Relaxed structures from a DFT study of SiH2Cl2 adsorbed on TiN(111), with a full layer of NH in the places of the next N

They can include metastable forms and reference structures, such as a clean host or a free molecule. Learned potentials proposed many of the starting structures, and made any amorphous part.

A slab (Cl2H14N48O12SiTi48), relaxed in r2SCAN+rVV10 with the first 48 atoms held:
125
Lattice="10.3475 0 0 -5.1737 8.9612 0 0 0 31" pbc="T T F"
O 1.725 0 5
O 6.898 0 5
O -0.862 1.494 5
O 4.311 1.494 5
O 1.725 2.987 5
O 6.898 2.987 5
O -0.862 4.481 5
O 4.311 4.481 5
O -3.449 5.974 5
O 1.725 5.974 5
O -0.862 7.468 5
O 4.311 7.468 5
Ti 3.449 0 5.95
Ti 8.623 0 5.95
Ti 0.862 1.494 5.95
Ti 6.036 1.494 5.95
Ti -1.725 2.987 5.95
Ti 3.449 2.987 5.95
Ti 0.862 4.481 5.95
Ti 6.036 4.481 5.95
Ti -1.725 5.974 5.95
Ti 3.449 5.974 5.95
Ti -4.311 7.468 5.95
Ti 0.862 7.468 5.95
N 0 0 7.17
N 5.174 0 7.17
N 2.587 1.494 7.17
N 7.761 1.494 7.17
N 0 2.987 7.17
N 5.174 2.987 7.17
N -2.587 4.481 7.17
N 2.587 4.481 7.17
N 0 5.974 7.17
N 5.174 5.974 7.17
N -2.587 7.468 7.17
N 2.587 7.468 7.17
Ti 1.725 0 8.389
Ti 6.898 0 8.389
Ti -0.862 1.494 8.389
Ti 4.311 1.494 8.389
Ti 1.725 2.987 8.389
Ti 6.898 2.987 8.389
Ti -0.862 4.481 8.389
Ti 4.311 4.481 8.389
Ti -3.449 5.974 8.389
Ti 1.725 5.974 8.389
Ti -0.862 7.468 8.389
Ti 4.311 7.468 8.389
N 3.449 0 9.611
N 8.623 0 9.611
N 0.862 1.493 9.611
N 6.036 1.494 9.61
N -1.724 2.987 9.61
N 3.449 2.988 9.61
N 0.863 4.481 9.61
N 6.036 4.481 9.611
N -1.724 5.975 9.611
N 3.449 5.975 9.611
N -4.312 7.468 9.611
N 0.863 7.468 9.611
Ti 0.001 -0.001 10.838
Ti 5.175 0.001 10.834
Ti 2.588 1.495 10.834
Ti 7.76 1.496 10.834
Ti 0 2.989 10.833
Ti 5.174 2.987 10.833
Ti -2.585 4.481 10.834
Ti 2.587 4.48 10.835
Ti 0.001 5.975 10.834
Ti 5.174 5.977 10.838
Ti -2.586 7.468 10.836
Ti 2.587 7.469 10.838
N -0.863 1.495 12.05
N 1.726 2.989 12.05
N 6.899 2.986 12.05
N 4.311 4.48 12.05
N 6.898 0.001 12.052
N 4.312 1.494 12.051
N -0.862 4.481 12.051
N -3.449 5.976 12.052
N 1.725 5.974 12.052
N -0.862 7.468 12.051
N 4.313 7.468 12.057
N -3.449 8.96 12.052
Ti 3.449 0.006 13.282
Ti 8.624 0.003 13.286
Ti 0.869 1.502 13.275
Ti 6.038 1.495 13.284
Ti -1.719 2.988 13.286
Ti 3.454 2.993 13.286
Ti 0.865 4.486 13.284
Ti 6.042 4.48 13.275
Ti -1.725 5.976 13.283
Ti 3.451 5.979 13.287
Ti -4.31 7.472 13.301
Ti 0.859 7.471 13.284
N 0 0.006 14.352
N 5.173 0 14.357
N 2.588 1.497 14.352
N 7.763 1.494 14.358
N 0.002 2.986 14.356
N 5.176 2.989 14.356
N -2.587 4.479 14.352
N 2.589 4.482 14.358
N -0.001 5.976 14.357
N 5.174 5.97 14.353
N -2.587 7.469 14.359
N 2.585 7.469 14.356
H 0.007 0.079 15.362
H 2.577 1.477 15.365
H 7.751 1.491 15.373
H 0.002 2.974 15.371
H 5.176 2.98 15.371
H 2.577 4.465 15.372
H 7.75 4.475 15.366
H 5.186 5.883 15.362
H -0.017 5.963 15.371
H -2.553 7.457 15.373
H 2.554 7.46 15.37
H -0.016 8.954 15.371
H 4.5 7.465 16.951
Cl 1.472 0.253 17.743
Cl 6.766 5.868 17.725
Si 5.558 7.498 17.977
H 5.036 7.473 19.354

A slab (Cl2H14N48O12SiTi48), relaxed in r2SCAN+rVV10 with the first 48 atoms held:
125
Lattice="10.3475 0 0 -5.1737 8.9612 0 0 0 31" pbc="T T F"
O 1.725 0 5
O 6.898 0 5
O -0.862 1.494 5
O 4.311 1.494 5
O 1.725 2.987 5
O 6.898 2.987 5
O -0.862 4.481 5
O 4.311 4.481 5
O -3.449 5.974 5
O 1.725 5.974 5
O -0.862 7.468 5
O 4.311 7.468 5
Ti 3.449 0 5.95
Ti 8.623 0 5.95
Ti 0.862 1.494 5.95
Ti 6.036 1.494 5.95
Ti -1.725 2.987 5.95
Ti 3.449 2.987 5.95
Ti 0.862 4.481 5.95
Ti 6.036 4.481 5.95
Ti -1.725 5.974 5.95
Ti 3.449 5.974 5.95
Ti -4.311 7.468 5.95
Ti 0.862 7.468 5.95
N 0 0 7.17
N 5.174 0 7.17
N 2.587 1.494 7.17
N 7.761 1.494 7.17
N 0 2.987 7.17
N 5.174 2.987 7.17
N -2.587 4.481 7.17
N 2.587 4.481 7.17
N 0 5.974 7.17
N 5.174 5.974 7.17
N -2.587 7.468 7.17
N 2.587 7.468 7.17
Ti 1.725 0 8.389
Ti 6.898 0 8.389
Ti -0.862 1.494 8.389
Ti 4.311 1.494 8.389
Ti 1.725 2.987 8.389
Ti 6.898 2.987 8.389
Ti -0.862 4.481 8.389
Ti 4.311 4.481 8.389
Ti -3.449 5.974 8.389
Ti 1.725 5.974 8.389
Ti -0.862 7.468 8.389
Ti 4.311 7.468 8.389
N 3.449 0 9.611
N 8.623 0 9.611
N 0.863 1.494 9.611
N 6.036 1.494 9.61
N -1.724 2.987 9.611
N 3.449 2.987 9.611
N 0.862 4.48 9.611
N 6.036 4.481 9.61
N -1.724 5.974 9.61
N 3.449 5.974 9.61
N -4.311 7.468 9.611
N 0.862 7.468 9.61
Ti 0.001 0.002 10.838
Ti 5.176 0.002 10.834
Ti 2.586 1.494 10.838
Ti 7.761 1.495 10.835
Ti 0.001 2.988 10.838
Ti 5.176 2.988 10.833
Ti -2.586 4.482 10.834
Ti 2.587 4.482 10.835
Ti 0 5.975 10.834
Ti 5.173 5.974 10.834
Ti -2.586 7.469 10.836
Ti 2.586 7.467 10.834
N 4.313 1.494 12.049
N 4.311 7.467 12.049
N 1.724 0.002 12.055
N 6.898 0 12.05
N -0.861 1.495 12.054
N 1.724 2.987 12.054
N 6.898 2.988 12.052
N -0.862 4.481 12.052
N 4.312 4.482 12.051
N -3.449 5.974 12.05
N 1.725 5.975 12.052
N -0.862 7.468 12.051
Ti 3.451 0.001 13.283
Ti 8.622 0.005 13.278
Ti 0.865 1.496 13.299
Ti 6.035 1.497 13.286
Ti -1.724 2.99 13.285
Ti 3.452 2.994 13.278
Ti 0.866 4.485 13.285
Ti 6.038 4.485 13.284
Ti -1.721 5.975 13.284
Ti 3.453 5.981 13.286
Ti -4.307 7.471 13.283
Ti 0.864 7.471 13.284
N 5.173 0.001 14.355
N 10.345 -0.001 14.352
N 2.59 1.496 14.352
N 7.76 1.494 14.355
N 0 2.989 14.36
N 5.172 2.987 14.356
N -2.587 4.481 14.357
N 2.588 4.482 14.355
N 0 5.975 14.357
N 5.174 5.976 14.354
N -2.586 7.467 14.355
N 2.589 7.47 14.356
H 2.659 1.506 15.364
H 7.747 1.48 15.37
H -0.019 3.002 15.374
H 5.168 2.979 15.371
H 2.59 4.477 15.369
H 7.751 4.478 15.371
H -0.008 5.974 15.371
H 5.18 5.973 15.369
H -2.58 7.437 15.369
H 2.581 7.462 15.371
H -0.017 8.949 15.369
H 5.113 8.897 15.362
H 0.941 1.346 16.966
Cl 5.78 7.553 17.744
Cl 3.495 0.283 17.758
Si 1.47 0.429 17.991
H 1.198 0.881 19.367

A slab (Cl2H14N48O12SiTi48), relaxed in r2SCAN+rVV10 with the first 48 atoms held:
125
Lattice="10.3475 0 0 -5.1737 8.9612 0 0 0 31" pbc="T T F"
O 1.725 0 5
O 6.898 0 5
O -0.862 1.494 5
O 4.311 1.494 5
O 1.725 2.987 5
O 6.898 2.987 5
O -0.862 4.481 5
O 4.311 4.481 5
O -3.449 5.974 5
O 1.725 5.974 5
O -0.862 7.468 5
O 4.311 7.468 5
Ti 3.449 0 5.95
Ti 8.623 0 5.95
Ti 0.862 1.494 5.95
Ti 6.036 1.494 5.95
Ti -1.725 2.987 5.95
Ti 3.449 2.987 5.95
Ti 0.862 4.481 5.95
Ti 6.036 4.481 5.95
Ti -1.725 5.974 5.95
Ti 3.449 5.974 5.95
Ti -4.311 7.468 5.95
Ti 0.862 7.468 5.95
N 0 0 7.17
N 5.174 0 7.17
N 2.587 1.494 7.17
N 7.761 1.494 7.17
N 0 2.987 7.17
N 5.174 2.987 7.17
N -2.587 4.481 7.17
N 2.587 4.481 7.17
N 0 5.974 7.17
N 5.174 5.974 7.17
N -2.587 7.468 7.17
N 2.587 7.468 7.17
Ti 1.725 0 8.389
Ti 6.898 0 8.389
Ti -0.862 1.494 8.389
Ti 4.311 1.494 8.389
Ti 1.725 2.987 8.389
Ti 6.898 2.987 8.389
Ti -0.862 4.481 8.389
Ti 4.311 4.481 8.389
Ti -3.449 5.974 8.389
Ti 1.725 5.974 8.389
Ti -0.862 7.468 8.389
Ti 4.311 7.468 8.389
N 3.449 0 9.611
N 8.623 0.001 9.61
N 0.863 1.494 9.61
N 6.036 1.494 9.61
N -1.725 2.988 9.611
N 3.45 2.987 9.61
N 0.862 4.481 9.611
N 6.037 4.481 9.611
N -1.724 5.974 9.611
N 3.449 5.974 9.61
N -4.311 7.468 9.611
N 0.862 7.468 9.611
Ti 0 0.002 10.833
Ti 5.174 0.001 10.836
Ti 2.586 1.496 10.834
Ti 7.761 1.495 10.834
Ti 0.001 2.987 10.834
Ti 5.175 2.988 10.835
Ti -2.586 4.481 10.838
Ti 2.589 4.481 10.833
Ti 0 5.975 10.837
Ti 5.174 5.975 10.835
Ti -2.586 7.468 10.837
Ti 2.589 7.468 10.834
N 1.724 0.001 12.049
N 1.726 5.975 12.049
N 6.899 0.001 12.05
N -0.862 1.494 12.051
N 4.312 1.495 12.05
N 1.726 2.987 12.05
N 6.899 2.987 12.052
N -0.863 4.481 12.053
N 4.312 4.481 12.052
N -3.448 5.974 12.054
N -0.862 7.467 12.055
N 4.311 7.468 12.051
Ti 3.454 0.005 13.282
Ti 8.625 0.003 13.283
Ti 0.866 1.494 13.285
Ti 6.04 1.5 13.284
Ti -1.72 2.991 13.285
Ti 3.452 2.99 13.285
Ti 0.866 4.48 13.276
Ti 6.038 4.486 13.285
Ti -1.722 5.979 13.297
Ti 3.448 5.978 13.286
Ti -4.312 7.471 13.279
Ti 0.864 7.474 13.284
N 0.002 0 14.356
N 5.177 0.003 14.354
N 2.588 1.494 14.355
N 7.762 1.494 14.357
N 0.002 2.988 14.355
N 5.174 2.988 14.357
N -2.586 4.481 14.36
N 2.585 4.482 14.356
N 0.003 5.974 14.35
N 5.173 5.976 14.356
N -2.589 7.471 14.353
N 2.587 7.469 14.355
H 5.175 0.017 15.368
H 2.587 1.475 15.369
H 7.753 1.476 15.371
H 0.005 2.974 15.37
H 5.163 2.972 15.372
H 7.743 4.449 15.374
H 2.578 4.471 15.371
H 0.071 5.931 15.36
H 5.16 5.97 15.37
H -2.64 7.509 15.364
H 2.569 7.466 15.369
H 5.166 8.952 15.371
H -1.642 6.105 16.957
Cl -1.743 8.875 17.729
Cl 0.99 6.943 17.764
Si -1.042 6.973 17.985
H -1.359 6.549 19.36

A slab (Cl2H14N48O12SiTi48), relaxed in r2SCAN+rVV10 with the first 48 atoms held:
125
Lattice="10.3475 0 0 -5.1737 8.9612 0 0 0 31" pbc="T T F"
O 1.725 0 5
O 6.898 0 5
O -0.862 1.494 5
O 4.311 1.494 5
O 1.725 2.987 5
O 6.898 2.987 5
O -0.862 4.481 5
O 4.311 4.481 5
O -3.449 5.974 5
O 1.725 5.974 5
O -0.862 7.468 5
O 4.311 7.468 5
Ti 3.449 0 5.95
Ti 8.623 0 5.95
Ti 0.862 1.494 5.95
Ti 6.036 1.494 5.95
Ti -1.725 2.987 5.95
Ti 3.449 2.987 5.95
Ti 0.862 4.481 5.95
Ti 6.036 4.481 5.95
Ti -1.725 5.974 5.95
Ti 3.449 5.974 5.95
Ti -4.311 7.468 5.95
Ti 0.862 7.468 5.95
N 0 0 7.17
N 5.174 0 7.17
N 2.587 1.494 7.17
N 7.761 1.494 7.17
N 0 2.987 7.17
N 5.174 2.987 7.17
N -2.587 4.481 7.17
N 2.587 4.481 7.17
N 0 5.974 7.17
N 5.174 5.974 7.17
N -2.587 7.468 7.17
N 2.587 7.468 7.17
Ti 1.725 0 8.389
Ti 6.898 0 8.389
Ti -0.862 1.494 8.389
Ti 4.311 1.494 8.389
Ti 1.725 2.987 8.389
Ti 6.898 2.987 8.389
Ti -0.862 4.481 8.389
Ti 4.311 4.481 8.389
Ti -3.449 5.974 8.389
Ti 1.725 5.974 8.389
Ti -0.862 7.468 8.389
Ti 4.311 7.468 8.389
N 3.45 0 9.611
N 8.623 0 9.611
N 0.863 1.494 9.61
N 6.036 1.494 9.611
N -1.724 2.988 9.61
N 3.449 2.987 9.61
N 0.862 4.481 9.611
N 6.036 4.481 9.61
N -1.724 5.975 9.611
N 3.449 5.975 9.611
N -4.311 7.468 9.61
N 0.862 7.468 9.611
Ti 0.001 0 10.834
Ti 5.175 0 10.837
Ti 2.587 1.496 10.834
Ti 7.762 1.495 10.835
Ti 0 2.987 10.834
Ti 5.174 2.99 10.833
Ti -2.587 4.48 10.834
Ti 2.588 4.481 10.835
Ti 0.001 5.976 10.838
Ti 5.174 5.976 10.834
Ti -2.586 7.469 10.836
Ti 2.587 7.469 10.838
N 4.311 1.495 12.049
N -0.863 4.48 12.049
N 1.724 0.001 12.05
N 6.899 -0.001 12.053
N -0.862 1.494 12.052
N 1.725 2.987 12.05
N 6.899 2.989 12.05
N 4.312 4.481 12.052
N -3.449 5.974 12.05
N 1.725 5.976 12.053
N -0.861 7.468 12.055
N 4.312 7.468 12.052
Ti 3.449 0.002 13.283
Ti 8.625 0.006 13.285
Ti 0.865 1.497 13.284
Ti 6.041 1.5 13.278
Ti -1.72 2.994 13.286
Ti 3.453 2.988 13.286
Ti 0.867 4.482 13.279
Ti 6.039 4.485 13.284
Ti -1.724 5.98 13.284
Ti 3.451 5.976 13.284
Ti -4.312 7.472 13.284
Ti 0.863 7.472 13.299
N 0.001 0.001 14.357
N 5.174 0.005 14.352
N 2.588 1.494 14.355
N 7.761 1.496 14.355
N 0.001 2.99 14.356
N 5.175 2.986 14.356
N -2.586 4.482 14.355
N 2.588 4.48 14.355
N 0.001 5.972 14.353
N 5.175 5.975 14.357
N -2.588 7.469 14.355
N 2.589 7.469 14.36
H 5.149 0.072 15.362
H 2.583 1.472 15.368
H 7.756 1.495 15.37
H -0.002 2.979 15.371
H 5.17 2.978 15.371
H -2.59 4.485 15.37
H 2.582 4.463 15.37
H -0.025 5.894 15.363
H 5.177 5.964 15.371
H -2.615 7.458 15.369
H 2.611 7.458 15.374
H -5.17 8.954 15.371
H 0.723 7.521 16.969
Cl 3.683 0.226 17.752
Cl -1.477 5.841 17.757
Si -0.335 7.519 17.995
H 0.192 7.524 19.371

A slab (Cl2H14N48O12SiTi48), relaxed in rev-vdW-DF2 with the first 48 atoms held:
125
Lattice="10.362 0 0 -5.181 8.9737 0 0 0 31.0434" pbc="T T F"
O 1.727 0 5.007
O 6.908 0 5.007
O -0.863 1.496 5.007
O 4.317 1.496 5.007
O 1.727 2.991 5.007
O 6.908 2.991 5.007
O -0.863 4.487 5.007
O 4.317 4.487 5.007
O -3.454 5.982 5.007
O 1.727 5.982 5.007
O -0.863 7.479 5.007
O 4.317 7.479 5.007
Ti 3.454 0 5.958
Ti 8.635 0 5.958
Ti 0.863 1.496 5.958
Ti 6.045 1.496 5.958
Ti -1.727 2.991 5.958
Ti 3.454 2.991 5.958
Ti 0.863 4.487 5.958
Ti 6.045 4.487 5.958
Ti -1.727 5.982 5.958
Ti 3.454 5.982 5.958
Ti -4.317 7.479 5.958
Ti 0.863 7.479 5.958
N 0 0 7.18
N 5.181 0 7.18
N 2.591 1.496 7.18
N 7.772 1.496 7.18
N 0 2.991 7.18
N 5.181 2.991 7.18
N -2.591 4.487 7.18
N 2.591 4.487 7.18
N 0 5.982 7.18
N 5.181 5.982 7.18
N -2.591 7.479 7.18
N 2.591 7.479 7.18
Ti 1.727 0 8.401
Ti 6.908 0 8.401
Ti -0.863 1.496 8.401
Ti 4.317 1.496 8.401
Ti 1.727 2.991 8.401
Ti 6.908 2.991 8.401
Ti -0.863 4.487 8.401
Ti 4.317 4.487 8.401
Ti -3.454 5.982 8.401
Ti 1.727 5.982 8.401
Ti -0.863 7.479 8.401
Ti 4.317 7.479 8.401
N 3.454 0 9.624
N 8.635 0 9.624
N 0.864 1.496 9.624
N 6.045 1.496 9.623
N -1.727 2.991 9.623
N 3.454 2.992 9.623
N 0.864 4.488 9.623
N 6.045 4.488 9.624
N -1.727 5.983 9.624
N 3.454 5.984 9.624
N -4.317 7.479 9.624
N 0.864 7.479 9.624
Ti 5.183 0.002 10.85
Ti 2.592 1.498 10.85
Ti 0 2.994 10.849
Ti 5.181 2.992 10.848
Ti -2.589 4.488 10.849
Ti 0.001 5.984 10.85
Ti 0.001 0.001 10.853
Ti 7.772 1.498 10.851
Ti 2.59 4.487 10.85
Ti 5.182 5.985 10.853
Ti -2.589 7.48 10.852
Ti 2.591 7.48 10.853
N 6.908 0.001 12.068
N -0.864 1.497 12.066
N 4.318 1.497 12.067
N 1.728 2.993 12.066
N 6.909 2.991 12.066
N -0.863 4.487 12.067
N 4.317 4.487 12.065
N -3.454 5.985 12.068
N 1.727 5.983 12.068
N -0.863 7.479 12.066
N 4.319 7.479 12.072
N -3.454 8.973 12.068
Ti 3.454 0.005 13.297
Ti 8.636 0.002 13.302
Ti 0.869 1.503 13.292
Ti 6.046 1.497 13.3
Ti -1.722 2.992 13.301
Ti 3.459 2.997 13.3
Ti 0.866 4.492 13.299
Ti 6.05 4.485 13.29
Ti -1.727 5.984 13.297
Ti 3.455 5.987 13.301
Ti -4.316 7.481 13.315
Ti 0.86 7.482 13.299
N 0.001 0.005 14.379
N 5.179 0 14.383
N 2.591 1.498 14.378
N 7.773 1.496 14.384
N 0.002 2.991 14.382
N 5.183 2.994 14.382
N -2.59 4.486 14.378
N 2.593 4.489 14.384
N -0.001 5.984 14.383
N 5.181 5.98 14.377
N -2.59 7.478 14.383
N 2.589 7.479 14.382
H 0.011 0.062 15.4
H 2.581 1.487 15.402
H 7.762 1.496 15.408
H 0.002 2.985 15.406
H 5.183 2.989 15.406
H 2.582 4.473 15.408
H 7.762 4.49 15.401
H 5.188 5.89 15.396
H -0.014 5.973 15.406
H -2.554 7.48 15.405
H 2.561 7.47 15.405
H -0.014 8.97 15.407
H 4.512 7.511 17.075
Cl 6.527 5.58 17.849
Cl -3.428 8.924 17.802
Si 5.586 7.396 18.091
H 5.091 7.475 19.485

A slab (Cl2H14N48O12SiTi48), relaxed in vdW-DF2 with the first 48 atoms held:
125
Lattice="10.6041 0 0 -5.3021 9.1834 0 0 0 31.7688" pbc="T T F"
O 1.768 0 5.124
O 7.069 0 5.124
O -0.883 1.531 5.124
O 4.418 1.531 5.124
O 1.768 3.061 5.124
O 7.069 3.061 5.124
O -0.883 4.592 5.124
O 4.418 4.592 5.124
O -3.535 6.122 5.124
O 1.768 6.122 5.124
O -0.883 7.653 5.124
O 4.418 7.653 5.124
Ti 3.534 0 6.098
Ti 8.837 0 6.098
Ti 0.883 1.531 6.098
Ti 6.186 1.531 6.098
Ti -1.768 3.061 6.098
Ti 3.534 3.061 6.098
Ti 0.883 4.592 6.098
Ti 6.186 4.592 6.098
Ti -1.768 6.122 6.098
Ti 3.534 6.122 6.098
Ti -4.418 7.653 6.098
Ti 0.883 7.653 6.098
N 0 0 7.348
N 5.302 0 7.348
N 2.651 1.531 7.348
N 7.953 1.531 7.348
N 0 3.061 7.348
N 5.302 3.061 7.348
N -2.651 4.592 7.348
N 2.651 4.592 7.348
N 0 6.122 7.348
N 5.302 6.122 7.348
N -2.651 7.653 7.348
N 2.651 7.653 7.348
Ti 1.768 0 8.597
Ti 7.069 0 8.597
Ti -0.883 1.531 8.597
Ti 4.418 1.531 8.597
Ti 1.768 3.061 8.597
Ti 7.069 3.061 8.597
Ti -0.883 4.592 8.597
Ti 4.418 4.592 8.597
Ti -3.535 6.122 8.597
Ti 1.768 6.122 8.597
Ti -0.883 7.653 8.597
Ti 4.418 7.653 8.597
N 3.535 0 9.847
N 8.837 0 9.848
N 0.884 1.531 9.847
N 6.186 1.531 9.847
N -1.767 3.062 9.847
N 3.535 3.062 9.847
N 0.884 4.593 9.847
N 6.186 4.593 9.848
N -1.767 6.123 9.848
N 3.535 6.123 9.848
N -4.418 7.653 9.848
N 0.884 7.653 9.847
Ti 0 0 11.104
Ti 5.304 0.001 11.102
Ti 2.653 1.533 11.102
Ti 7.953 1.534 11.102
Ti -0.001 3.064 11.101
Ti 5.301 3.062 11.101
Ti -2.649 4.592 11.102
Ti 2.651 4.591 11.104
Ti 0.001 6.124 11.102
Ti 5.303 6.125 11.105
Ti -2.65 7.654 11.104
Ti 2.651 7.654 11.105
N 1.768 -0.001 12.345
N 7.069 0.001 12.347
N -0.885 1.532 12.343
N 4.418 1.532 12.346
N 1.768 3.063 12.345
N 7.07 3.061 12.345
N -0.884 4.592 12.346
N 4.417 4.591 12.345
N -3.535 6.124 12.346
N 1.767 6.123 12.347
N -0.883 7.654 12.345
N 4.419 7.653 12.35
Ti 3.534 0.005 13.614
Ti 8.836 0.002 13.614
Ti 0.889 1.539 13.603
Ti 6.187 1.532 13.614
Ti -1.763 3.063 13.618
Ti 3.539 3.066 13.618
Ti 0.885 4.596 13.615
Ti 6.19 4.592 13.607
Ti -1.768 6.124 13.612
Ti 3.536 6.127 13.616
Ti -4.418 7.657 13.628
Ti 0.88 7.656 13.616
N -0.001 0.004 14.687
N 5.3 0 14.696
N 2.651 1.533 14.692
N 7.955 1.53 14.697
N 0.001 3.06 14.695
N 5.303 3.063 14.695
N -2.651 4.592 14.693
N 2.652 4.593 14.697
N -0.002 6.123 14.696
N 5.302 6.12 14.693
N -2.652 7.655 14.695
N 2.649 7.654 14.695
H 0.002 0.073 15.702
H 2.639 1.518 15.711
H 7.947 1.532 15.717
H 0.004 3.05 15.715
H 5.306 3.059 15.715
H 2.645 4.583 15.717
H 7.945 4.591 15.713
H -0.012 6.116 15.716
H 5.314 6.067 15.709
H -2.627 7.638 15.714
H 2.634 7.65 15.715
H -0.012 9.182 15.716
H 4.514 7.726 17.548
Cl 1.241 0.508 18.222
Cl -3.63 6.312 18.162
Si 5.619 7.85 18.51
H 5.184 7.771 19.911
